Relaxed structures from a DFT study of interstitial As in Ta2O5 (C2/c)

They can include metastable forms and reference structures, such as a clean host or a free molecule. Learned potentials proposed many of the starting structures, and made any amorphous part.

A periodic cell (AsO50Ta20, charge -3), relaxed in r2SCAN:
71
Lattice="6.4114 -7.3006 0.0282 -7.7548 -2.4335 5.341 -5.068 -7.3006 -5.3974" pbc="T T T"
O 0.969 -14.109 -4.196
Ta -0.789 -13.418 -4.191
Ta -3.631 -10.997 -3.948
Ta -3.725 -5.981 -3.792
O -1.784 -14.959 -3.451
O -1.798 -10.054 -3.384
O -4.336 -9.496 -2.864
O -0.79 -12.434 -2.629
O -7.174 -10.019 -2.609
O -0.692 -7.53 -2.527
O -3.273 -11.822 -2.062
O -4.629 -5.431 -2.137
O -3.113 -7.157 -2.04
O 3.197 -9.323 -1.941
Ta -7.85 -8.479 -1.528
O -6.078 -12.685 -1.418
Ta -1.411 -10.949 -1.444
O -6.053 -7.824 -1.411
Ta -1.418 -6.098 -1.437
O 0.342 -5.334 -1.353
Ta -4.287 -13.456 -1.282
Ta 2.107 -11.009 -1.325
O 0.301 -10.2 -1.278
Ta -4.294 -8.569 -1.268
Ta 2.106 -6.079 -1.296
O -2.365 -14.195 -0.801
O -8.876 -11.771 -0.76
O -2.427 -9.417 -0.677
O 3.943 -6.959 -0.714
O -2.454 -4.53 -0.722
O -4.801 -14.951 -0.277
O -4.908 -10.06 -0.19
O 1.428 -7.58 -0.191
O 1.448 -2.676 -0.105
O -7.985 -14.33 -0.003
O -1.305 -11.933 0.11
O -8.002 -9.308 0.07
O -5.059 -4.969 0.064
O -1.388 -2.163 0.118
O -1.417 -7.023 0.16
O -3.71 -12.472 0.533
O -10.44 -10.029 0.594
O -3.947 -7.629 0.643
O -3.913 -2.733 0.629
O 2.414 -5.235 0.66
O -6.899 -11.24 1.137
Ta -8.683 -10.853 1.199
Ta -2.132 -8.542 1.24
Ta -8.5 -6.105 1.179
Ta -2.126 -3.653 1.199
O -0.345 -9.242 1.336
O -6.737 -6.882 1.288
O -0.351 -4.377 1.303
Ta -4.969 -11.071 1.412
Ta 1.425 -8.544 1.386
Ta -5.008 -6.103 1.442
As -5.988 -13.381 1.572
O -3.098 -10.095 1.965
O -9.556 -7.622 1.993
O -3.127 -5.198 1.971
O -5.617 -9.486 2.504
O 0.804 -7.007 2.462
O -5.673 -4.649 2.616
O -2.134 -7.559 2.797
O -8.481 -5.14 2.758
O -4.632 -6.961 3.343
O -4.622 -2.09 3.275
Ta -2.794 -10.95 3.899
Ta -2.805 -6.001 3.874
O -1.022 -10.182 3.959
Ta -5.683 -3.572 4.123

A periodic cell (AsO50Ta20, charge -1), relaxed in r2SCAN:
71
Lattice="6.4114 -7.3006 0.0282 -7.7548 -2.4335 5.341 -5.068 -7.3006 -5.3974" pbc="T T T"
Ta -0.759 -13.423 -4.111
O -5.419 -6.834 -4.093
Ta -3.663 -10.964 -3.997
Ta -3.657 -6.078 -3.974
O -1.827 -14.913 -3.374
O -1.797 -10.132 -3.392
O -4.263 -9.492 -2.866
O 1.995 -11.9 -2.825
O -7.194 -9.961 -2.571
O -0.788 -12.456 -2.535
O -0.841 -7.59 -2.537
O -3.326 -11.826 -2.038
O 3.101 -9.413 -1.976
O -3.301 -6.947 -2.005
O -5.987 -7.759 -1.662
Ta -7.836 -8.373 -1.468
O -6.138 -12.611 -1.361
Ta -1.468 -10.95 -1.437
Ta -1.461 -6.051 -1.427
O 0.347 -5.395 -1.353
Ta -4.366 -13.348 -1.335
Ta 2.085 -10.939 -1.265
O 0.303 -10.233 -1.318
Ta -4.296 -8.482 -1.308
Ta 2.134 -6.087 -1.177
O -2.594 -14.185 -0.788
O -8.918 -11.892 -0.692
O -2.461 -9.395 -0.707
O -2.465 -4.511 -0.684
O 3.967 -6.963 -0.644
O -5.022 -14.866 -0.185
O -4.929 -5.162 -0.196
O 1.415 -2.701 -0.169
O -5.007 -9.968 -0.13
O 1.435 -7.579 -0.093
O -7.962 -9.672 -0.023
O -7.846 -14.334 0.141
O -1.534 -11.896 0.121
O -1.428 -7.03 0.135
O -1.442 -2.134 0.157
O -3.902 -7.64 0.635
O -4.036 -12.536 0.653
O -10.397 -10.082 0.675
O 2.458 -5.213 0.703
O -3.967 -2.781 0.683
As -7.045 -8.123 0.962
Ta -2.133 -8.534 1.237
Ta -8.609 -6.132 1.179
Ta -8.564 -11.033 1.253
O -0.356 -9.265 1.331
O -0.355 -4.38 1.326
Ta -2.114 -3.605 1.266
O -6.763 -11.667 1.351
Ta -4.97 -10.996 1.412
Ta -4.837 -6.021 1.431
Ta 1.405 -8.565 1.468
O -6.691 -6.225 1.566
O -3.129 -10.096 1.978
O -9.723 -7.622 2.03
O -3.067 -5.207 2.008
O 0.676 -7.022 2.507
O -5.443 -4.427 2.518
O -5.574 -9.571 2.653
O -2.127 -7.586 2.823
O -8.64 -5.182 2.825
O -4.624 -6.969 3.351
O -4.643 -2 3.389
Ta -2.764 -10.97 3.907
O -1.006 -10.239 3.995
Ta -2.803 -6.09 3.964
Ta -5.614 -3.583 4.11

A periodic cell (AsO50Ta20, charge +1), relaxed in r2SCAN:
71
Lattice="6.4114 -7.3006 0.0282 -7.7548 -2.4335 5.341 -5.068 -7.3006 -5.3974" pbc="T T T"
Ta -0.762 -13.417 -4.179
O -5.412 -6.841 -4.088
Ta -3.67 -11.03 -4.022
Ta -3.68 -6.056 -3.957
O -1.739 -14.967 -3.386
O -1.806 -10.082 -3.424
O -4.336 -9.484 -2.937
O 2.064 -11.902 -2.791
O -0.766 -12.413 -2.633
O -7.142 -10.025 -2.588
O -0.785 -7.594 -2.533
O -3.335 -11.802 -2.081
O 3.145 -9.386 -2.026
O -3.315 -6.97 -2.048
Ta -1.513 -10.944 -1.563
Ta -7.833 -8.532 -1.471
Ta -1.465 -6.082 -1.46
O -6.092 -12.663 -1.405
Ta -4.322 -8.534 -1.378
O -6.083 -7.783 -1.384
O 0.313 -5.376 -1.37
Ta -4.311 -13.375 -1.298
Ta 2.157 -10.88 -1.253
Ta 2.072 -6.106 -1.273
O 0.281 -10.249 -1.249
O -2.516 -14.351 -0.718
O -8.876 -11.799 -0.705
O -2.496 -9.386 -0.724
O 3.958 -6.976 -0.704
O -2.512 -4.54 -0.746
O -5.022 -14.877 -0.186
O -4.99 -10.024 -0.226
O 1.442 -7.636 -0.212
O 1.44 -2.714 -0.175
O -1.586 -12.082 -0.093
O -5.062 -4.949 0.021
O -7.867 -14.325 0.093
O -7.837 -9.485 0.121
O -1.558 -6.978 0.128
O -1.29 -2.206 0.062
O -3.997 -12.539 0.649
O -4.044 -7.624 0.614
O -3.69 -2.693 0.552
O -10.376 -10.059 0.664
O 2.439 -5.254 0.658
Ta -8.478 -10.98 1.232
As 0.078 -10.645 1.17
Ta -2.279 -8.472 1.226
Ta -8.58 -6.156 1.166
Ta -2.111 -3.671 1.231
O -6.769 -6.784 1.294
O -0.339 -4.442 1.258
O -6.742 -11.717 1.355
Ta -4.966 -10.958 1.357
Ta 1.533 -8.5 1.429
O -0.427 -8.784 1.503
Ta -4.983 -6.161 1.472
O -3.179 -10.086 1.945
O -9.584 -7.663 1.947
O -3.166 -5.189 1.992
O -5.66 -9.457 2.47
O 0.85 -6.971 2.525
O -5.692 -4.552 2.573
O -8.512 -5.092 2.675
O -2.3 -7.564 2.83
O -4.608 -2.116 3.338
O -4.709 -6.913 3.356
Ta -2.763 -10.952 3.911
O -0.976 -10.2 3.941
Ta -2.795 -6.033 3.936
Ta -5.634 -3.561 4.26

A periodic cell (AsO50Ta20, charge +3), relaxed in r2SCAN:
71
Lattice="6.4114 -7.3006 0.0282 -7.7548 -2.4335 5.341 -5.068 -7.3006 -5.3974" pbc="T T T"
Ta -0.753 -13.356 -4.184
Ta -3.729 -11.008 -4.051
O -5.425 -6.848 -4.112
Ta -3.676 -6.136 -3.99
O -1.775 -14.915 -3.38
O -1.795 -10.07 -3.444
O 2.059 -11.907 -2.865
O -4.311 -9.483 -2.928
O -0.769 -12.438 -2.58
O -7.217 -9.989 -2.586
O -0.786 -7.586 -2.542
O -3.308 -6.952 -2.057
O -3.307 -11.799 -2.048
O 3.109 -9.37 -2.034
Ta -1.563 -10.897 -1.665
Ta -7.828 -8.468 -1.461
Ta -1.447 -6.098 -1.458
Ta 2.222 -10.912 -1.356
Ta -4.296 -8.527 -1.367
O -6.064 -7.786 -1.388
O 0.309 -5.351 -1.359
O -6.078 -12.591 -1.347
Ta -4.329 -13.346 -1.234
O 0.286 -10.351 -1.194
Ta 2.068 -6.101 -1.247
O -2.458 -14.228 -0.707
O -8.873 -11.79 -0.729
O -2.449 -9.374 -0.73
O 3.946 -6.942 -0.695
O -2.561 -4.53 -0.731
O -4.978 -14.869 -0.182
O -4.97 -10.019 -0.24
O 1.427 -7.594 -0.191
O 1.406 -2.711 -0.189
O -5.083 -5.116 -0.035
O -7.845 -14.286 0.114
O -1.438 -11.874 0.095
O -7.848 -9.428 0.124
O -1.5 -6.984 0.142
O -1.538 -2.178 0.097
O -10.377 -10.084 0.621
O -3.979 -7.695 0.621
O -3.934 -12.492 0.654
O 2.433 -5.22 0.671
O -4.076 -2.772 0.679
As 0.166 -11.118 0.776
Ta -8.476 -10.937 1.189
Ta -2.145 -8.484 1.248
Ta -8.603 -6.169 1.231
O -6.734 -11.672 1.344
O -6.77 -6.779 1.313
O -0.423 -4.388 1.281
Ta -2.189 -3.655 1.255
Ta -4.966 -10.904 1.36
O -0.334 -9.044 1.412
Ta 1.513 -8.355 1.493
Ta -4.937 -6.318 1.522
O -3.118 -10.069 1.965
O -9.58 -7.659 1.959
O -3.186 -5.221 1.991
O -5.632 -9.41 2.46
O 0.756 -6.911 2.527
O -5.679 -4.651 2.539
O -8.545 -5.11 2.742
O -2.162 -7.527 2.821
O -4.645 -2.065 3.338
O -4.642 -6.954 3.383
Ta -2.768 -10.91 3.922
Ta -2.755 -6.014 3.938
O -0.992 -10.222 4
Ta -5.627 -3.593 4.149

A periodic cell (AsO50Ta20, charge +5), relaxed in r2SCAN:
71
Lattice="6.4114 -7.3006 0.0282 -7.7548 -2.4335 5.341 -5.068 -7.3006 -5.3974" pbc="T T T"
Ta -0.787 -13.444 -4.075
Ta -3.594 -10.887 -4.011
O -5.386 -6.803 -4.039
Ta -3.561 -6.358 -3.88
O -1.776 -14.942 -3.364
O -1.754 -10.079 -3.38
O 1.989 -11.739 -3.039
O -4.25 -9.394 -2.915
O -7.162 -10.021 -2.594
O -0.789 -7.557 -2.597
O -0.779 -12.434 -2.531
O -3.288 -11.806 -2.08
O 3.123 -9.335 -1.982
O -3.316 -6.89 -2.008
Ta -7.804 -8.566 -1.481
Ta -1.389 -6.016 -1.463
Ta -4.117 -13.38 -1.441
Ta -1.415 -10.916 -1.436
O -6.069 -7.799 -1.36
O 0.363 -10.237 -1.309
Ta -4.305 -8.541 -1.27
O 0.361 -5.308 -1.32
Ta 2.153 -10.861 -1.201
Ta 2.1 -6.072 -1.157
O -6.056 -12.809 -1.098
O -8.841 -11.842 -0.756
O -2.542 -14.296 -0.712
O -2.441 -9.355 -0.717
O 4.025 -6.883 -0.672
O -2.444 -4.491 -0.734
O -4.952 -5.174 -0.287
O -4.961 -10.031 -0.203
O 1.464 -2.725 -0.23
O 1.493 -7.579 -0.138
O -5.078 -14.816 -0.032
O -1.675 -11.914 0.117
O -7.802 -9.514 0.113
O -1.403 -6.98 0.125
O -1.395 -2.131 0.156
O -7.631 -14.144 0.262
O -10.327 -10.144 0.585
O -3.94 -2.804 0.614
As -6.038 -13.432 0.693
O -4.293 -12.595 0.715
O -3.937 -7.651 0.655
O 2.563 -5.162 0.662
Ta -8.507 -10.979 1.195
Ta -2.033 -8.461 1.175
Ta -8.538 -6.124 1.242
Ta -2.009 -3.651 1.202
O -6.662 -11.84 1.317
O -0.314 -9.287 1.286
O -6.789 -6.82 1.263
Ta -5.02 -6.124 1.276
Ta 1.441 -8.602 1.431
O -0.28 -4.389 1.375
Ta -4.848 -10.705 1.511
O -3.098 -10.054 1.974
O -9.601 -7.659 1.959
O -3.064 -5.221 1.971
O -5.596 -4.615 2.401
O -5.747 -9.39 2.502
O 0.719 -7.038 2.453
O -2.062 -7.591 2.822
O -8.567 -5.119 2.774
O -4.599 -6.959 3.342
O -4.61 -2.092 3.31
Ta -2.912 -6.082 3.713
Ta -2.71 -10.891 3.958
O -0.947 -10.221 4.007
Ta -5.606 -3.689 3.984

A periodic cell (AsO50Ta20, charge -2, atomic moments summing to 0.8 μB), relaxed in r2SCAN:
71
Lattice="6.4114 -7.3006 0.0282 -7.7548 -2.4335 5.341 -5.068 -7.3006 -5.3974" pbc="T T T"
Ta -0.757 -13.426 -4.117
O -5.422 -6.841 -4.091
Ta -3.662 -10.971 -3.988
Ta -3.659 -6.073 -3.966
O -1.828 -14.913 -3.376
O -1.812 -10.134 -3.397
O -4.263 -9.496 -2.863
O 1.985 -11.9 -2.829
O -7.201 -9.961 -2.577
O -0.781 -12.453 -2.539
O -0.839 -7.586 -2.537
O -3.33 -11.827 -2.03
O 3.108 -9.406 -1.967
O -3.304 -6.949 -2.01
O -5.987 -7.774 -1.666
Ta -1.466 -10.943 -1.452
Ta -7.841 -8.373 -1.47
O -6.139 -12.602 -1.358
Ta -1.46 -6.054 -1.443
O 0.349 -5.395 -1.351
Ta -4.373 -13.347 -1.326
Ta 2.083 -10.935 -1.262
O 0.309 -10.227 -1.306
Ta -4.295 -8.487 -1.301
Ta 2.134 -6.087 -1.177
O -2.603 -14.188 -0.79
O -8.924 -11.896 -0.696
O -2.461 -9.395 -0.709
O -2.463 -4.506 -0.681
O 3.973 -6.962 -0.643
O -5.033 -14.868 -0.185
O -4.925 -5.158 -0.19
O 1.414 -2.705 -0.163
O -5.008 -9.968 -0.132
O 1.435 -7.58 -0.095
O -7.956 -9.669 -0.023
O -7.842 -14.335 0.146
O -1.538 -11.905 0.103
O -1.426 -7.031 0.133
O -1.437 -2.131 0.156
O -4.043 -12.549 0.65
O -3.902 -7.64 0.637
O -10.404 -10.078 0.674
O 2.462 -5.214 0.709
O -3.965 -2.778 0.684
As -7.04 -8.119 0.963
Ta -8.561 -11.036 1.245
Ta -2.128 -8.527 1.23
Ta -8.607 -6.132 1.164
O -0.353 -9.268 1.331
O -0.359 -4.378 1.33
Ta -2.118 -3.604 1.256
O -6.763 -11.659 1.356
Ta -4.961 -10.996 1.418
Ta -4.841 -6.026 1.437
Ta 1.405 -8.559 1.471
O -6.693 -6.221 1.575
O -3.12 -10.096 1.969
O -9.733 -7.615 2.028
O -3.062 -5.211 2.011
O 0.676 -7.023 2.505
O -5.44 -4.428 2.525
O -5.573 -9.567 2.652
O -2.126 -7.589 2.828
O -8.641 -5.18 2.823
O -4.619 -6.967 3.356
O -4.643 -2.003 3.39
Ta -2.76 -10.974 3.897
O -1.002 -10.239 3.995
Ta -2.801 -6.092 3.962
Ta -5.611 -3.587 4.122

A periodic cell (AsO50Ta20, atomic moments summing to 0.7 μB), relaxed in r2SCAN:
71
Lattice="6.4114 -7.3006 0.0282 -7.7548 -2.4335 5.341 -5.068 -7.3006 -5.3974" pbc="T T T"
Ta -0.755 -13.42 -4.11
Ta -3.672 -10.968 -3.984
O -5.418 -6.84 -4.043
Ta -3.649 -6.079 -3.978
O -1.828 -14.929 -3.378
O -1.813 -10.122 -3.381
O -4.298 -9.479 -2.852
O 2.026 -11.902 -2.828
O -7.202 -9.945 -2.597
O -0.798 -7.547 -2.602
O -0.796 -12.457 -2.533
O -3.331 -11.822 -2.035
O 3.104 -9.408 -1.975
O -3.293 -6.958 -2.007
Ta -7.903 -8.398 -1.512
O -6.056 -7.772 -1.483
O -6.136 -12.608 -1.359
Ta -1.468 -10.948 -1.44
Ta -1.465 -6.055 -1.429
O 0.346 -5.391 -1.393
Ta -4.37 -13.35 -1.341
Ta 2.085 -10.932 -1.27
O 0.302 -10.231 -1.332
Ta -4.293 -8.491 -1.29
Ta 2.133 -6.077 -1.169
O -2.584 -14.192 -0.788
O -8.916 -11.887 -0.699
O -2.477 -9.392 -0.711
O -2.463 -4.513 -0.692
O 3.964 -6.96 -0.64
O -5.022 -14.867 -0.185
O -4.933 -5.156 -0.191
O 1.409 -2.701 -0.157
O -5.006 -9.965 -0.112
O 1.421 -7.573 -0.103
O -7.907 -9.663 -0.037
O -7.844 -14.337 0.15
O -1.525 -11.889 0.124
O -1.419 -7.043 0.121
O -1.434 -2.133 0.15
O -3.897 -7.628 0.647
O -4.02 -12.534 0.65
O -10.377 -10.077 0.657
O 2.45 -5.209 0.708
O -3.969 -2.78 0.671
As -6.986 -8.141 1.012
Ta -8.566 -11.056 1.233
Ta -2.136 -8.537 1.244
Ta -8.613 -6.106 1.173
Ta -2.11 -3.601 1.245
O -6.764 -11.676 1.346
O -0.365 -9.279 1.319
O -0.359 -4.387 1.324
Ta -4.971 -11.002 1.422
Ta 1.389 -8.569 1.445
Ta -4.812 -6 1.435
O -6.688 -6.267 1.558
O -3.135 -10.091 1.981
O -9.681 -7.627 2.003
O -3.063 -5.202 2.01
O 0.682 -7.029 2.505
O -5.462 -4.435 2.516
O -5.586 -9.566 2.653
O -2.12 -7.582 2.826
O -8.634 -5.171 2.814
O -4.623 -6.965 3.351
O -4.655 -2.011 3.378
Ta -2.768 -10.957 3.906
O -1.012 -10.227 4.002
Ta -2.797 -6.096 3.968
Ta -5.634 -3.598 4.115

A periodic cell (AsO50Ta20, charge +2, atomic moments summing to 0.7 μB), relaxed in r2SCAN:
71
Lattice="6.4114 -7.3006 0.0282 -7.7548 -2.4335 5.341 -5.068 -7.3006 -5.3974" pbc="T T T"
Ta -0.768 -13.397 -4.177
O -5.422 -6.842 -4.107
Ta -3.701 -11.03 -4.036
Ta -3.687 -6.087 -3.977
O -1.771 -14.947 -3.387
O -1.785 -10.072 -3.43
O -4.319 -9.487 -2.947
O 2.05 -11.913 -2.829
O -0.773 -12.437 -2.595
O -7.175 -10.006 -2.589
O -0.786 -7.584 -2.548
O -3.302 -11.793 -2.059
O -3.315 -6.961 -2.065
O 3.131 -9.379 -2.037
Ta -1.514 -10.91 -1.617
Ta -7.83 -8.492 -1.482
Ta -1.458 -6.09 -1.468
O -6.083 -12.625 -1.371
Ta -4.304 -8.534 -1.389
O -6.071 -7.785 -1.4
O 0.307 -5.366 -1.368
Ta -4.312 -13.358 -1.278
Ta 2.203 -10.885 -1.316
O 0.301 -10.292 -1.233
Ta 2.054 -6.131 -1.247
O -2.467 -14.26 -0.717
O -8.875 -11.79 -0.715
O -2.472 -9.371 -0.734
O 3.943 -6.967 -0.698
O -2.552 -4.544 -0.747
O -4.987 -14.868 -0.189
O -4.98 -10.019 -0.245
O 1.409 -7.638 -0.212
O 1.437 -2.724 -0.183
O -7.873 -14.309 0.11
O -1.457 -11.914 0.053
O -7.851 -9.447 0.111
O -1.546 -6.968 0.128
O -5.113 -4.971 0.069
O -1.4 -2.198 0.077
O -3.948 -12.506 0.643
O -10.38 -10.07 0.639
O -4.035 -7.652 0.59
O -3.833 -2.742 0.594
O 2.428 -5.253 0.666
As 0.189 -10.997 0.993
Ta -8.459 -10.957 1.203
Ta -2.207 -8.477 1.229
Ta -8.592 -6.153 1.193
Ta -2.161 -3.664 1.242
O -6.725 -11.685 1.345
Ta -4.948 -10.918 1.348
O -6.772 -6.788 1.302
O -0.377 -4.417 1.262
O -0.43 -8.882 1.506
Ta 1.492 -8.455 1.461
Ta -4.955 -6.291 1.529
O -9.584 -7.65 1.945
O -3.149 -10.079 1.954
O -3.196 -5.207 2
O -5.64 -9.429 2.459
O 0.806 -6.942 2.524
O -5.709 -4.602 2.552
O -8.526 -5.101 2.712
O -2.274 -7.533 2.827
O -4.63 -2.1 3.332
O -4.706 -6.933 3.377
Ta -2.755 -10.93 3.917
Ta -2.767 -6.025 3.942
O -0.982 -10.21 3.995
Ta -5.629 -3.569 4.232

A periodic cell (AsO50Ta20, charge +4, atomic moments summing to 0.9 μB), relaxed in r2SCAN:
71
Lattice="6.4114 -7.3006 0.0282 -7.7548 -2.4335 5.341 -5.068 -7.3006 -5.3974" pbc="T T T"
Ta -0.795 -13.449 -4.092
Ta -3.595 -10.896 -4.01
O -5.389 -6.796 -4.046
Ta -3.559 -6.343 -3.876
O -1.782 -14.952 -3.373
O -1.749 -10.079 -3.389
O 2.04 -11.824 -2.942
O -4.253 -9.403 -2.91
O -0.771 -12.428 -2.556
O -7.164 -10.025 -2.584
O -0.784 -7.548 -2.579
O -3.281 -11.806 -2.072
O 3.13 -9.347 -1.984
O -3.296 -6.916 -2
Ta -7.814 -8.554 -1.485
Ta -1.387 -6.019 -1.454
Ta -4.133 -13.371 -1.423
Ta -1.408 -10.914 -1.443
O -6.071 -7.795 -1.375
O 0.368 -10.233 -1.326
Ta -4.308 -8.534 -1.273
O 0.361 -5.302 -1.32
O -6.071 -12.801 -1.177
Ta 2.155 -10.873 -1.195
Ta 2.108 -6.051 -1.181
O -8.836 -11.827 -0.761
O -2.53 -14.281 -0.722
O -2.442 -9.366 -0.72
O 4.008 -6.902 -0.675
O -2.44 -4.495 -0.723
O -4.958 -5.165 -0.258
O -4.964 -10.028 -0.209
O 1.468 -2.724 -0.221
O 1.485 -7.576 -0.148
O -5.042 -14.855 -0.048
O -1.609 -11.912 0.11
O -7.827 -9.481 0.112
O -1.404 -6.987 0.129
O -7.723 -14.211 0.185
O -1.402 -2.141 0.156
O -10.336 -10.146 0.592
O -3.941 -7.655 0.649
O -3.935 -2.8 0.634
As -6.073 -13.467 0.726
O -4.193 -12.562 0.707
O 2.534 -5.177 0.673
Ta -8.509 -10.959 1.204
Ta -2.044 -8.476 1.179
Ta -8.547 -6.111 1.236
Ta -2.026 -3.661 1.215
O -0.316 -9.284 1.286
O -6.791 -6.816 1.266
Ta -5.016 -6.128 1.301
O -6.682 -11.719 1.356
Ta 1.44 -8.587 1.413
O -0.286 -4.387 1.374
Ta -4.855 -10.732 1.492
O -3.098 -5.218 1.946
O -3.096 -10.052 1.98
O -9.584 -7.661 1.96
O -5.615 -4.614 2.418
O -5.709 -9.374 2.502
O 0.734 -7.04 2.468
O -2.073 -7.586 2.806
O -8.553 -5.12 2.778
O -4.608 -6.954 3.33
O -4.614 -2.09 3.312
Ta -2.88 -6.067 3.731
Ta -2.722 -10.903 3.957
O -0.957 -10.225 4.012
Ta -5.608 -3.675 3.99

A periodic cell (AsO50Ta20, charge +3), relaxed in r2SCAN:
71
Lattice="6.4114 -7.3006 0.0282 -7.7548 -2.4335 5.341 -5.068 -7.3006 -5.3974" pbc="T T T"
Ta -0.76 -13.46 -4.218
O -5.417 -6.9 -4.125
Ta -3.661 -10.998 -4.02
Ta -3.677 -6.169 -3.998
O -1.768 -14.987 -3.381
O -1.77 -10.137 -3.418
O -4.258 -9.492 -2.867
O 2.159 -11.96 -2.84
O -0.748 -12.613 -2.557
O -0.79 -7.58 -2.581
O -7.18 -10.015 -2.521
O -3.315 -11.867 -2.049
O 3.1 -9.413 -2.004
O -3.252 -6.956 -2.05
Ta -1.507 -5.85 -1.574
Ta -1.524 -11.197 -1.549
O 0.301 -10.433 -1.476
O -6.082 -12.636 -1.353
Ta -7.803 -8.489 -1.421
O -6.018 -7.813 -1.358
O 0.33 -5.405 -1.387
Ta 2.113 -10.989 -1.271
Ta -4.261 -8.511 -1.319
Ta 2.15 -6.041 -1.286
Ta -4.345 -13.426 -1.249
As -0.331 -8.424 -0.882
O -2.225 -9.375 -0.783
O -2.453 -14.26 -0.704
O -8.877 -11.831 -0.747
O 3.935 -6.991 -0.699
O -2.453 -4.48 -0.68
O -4.998 -14.924 -0.194
O -4.818 -10.013 -0.166
O -4.933 -5.198 -0.2
O 1.423 -2.733 -0.194
O 1.464 -7.582 -0.104
O -1.372 -7.066 -0.03
O -7.854 -14.345 0.105
O -7.846 -9.465 0.133
O -1.443 -11.891 0.16
O -1.459 -2.165 0.182
O -10.38 -10.124 0.607
O -3.961 -12.55 0.669
O -3.864 -7.667 0.664
O 2.455 -5.24 0.672
O -3.979 -2.814 0.663
Ta -8.565 -11.039 1.103
O -0.317 -9.141 1.189
Ta -8.495 -6.093 1.185
O -6.777 -11.681 1.287
O -6.734 -6.834 1.295
O -0.36 -4.39 1.319
Ta -2.128 -3.661 1.312
Ta -4.994 -11.011 1.387
Ta -2.226 -8.568 1.351
Ta -4.975 -6.093 1.401
Ta 1.53 -8.556 1.562
O -9.528 -7.68 1.898
O -3.121 -10.117 2.001
O -3.116 -5.241 1.993
O -5.641 -9.508 2.525
O -5.638 -4.603 2.477
O 0.754 -7.05 2.558
O -8.554 -5.218 2.819
O -2.064 -7.581 2.854
O -4.602 -6.972 3.325
O -4.623 -2.106 3.374
Ta -2.804 -11.025 3.947
O -1.041 -10.241 3.949
Ta -2.766 -6.056 3.935
Ta -5.703 -3.646 4.062
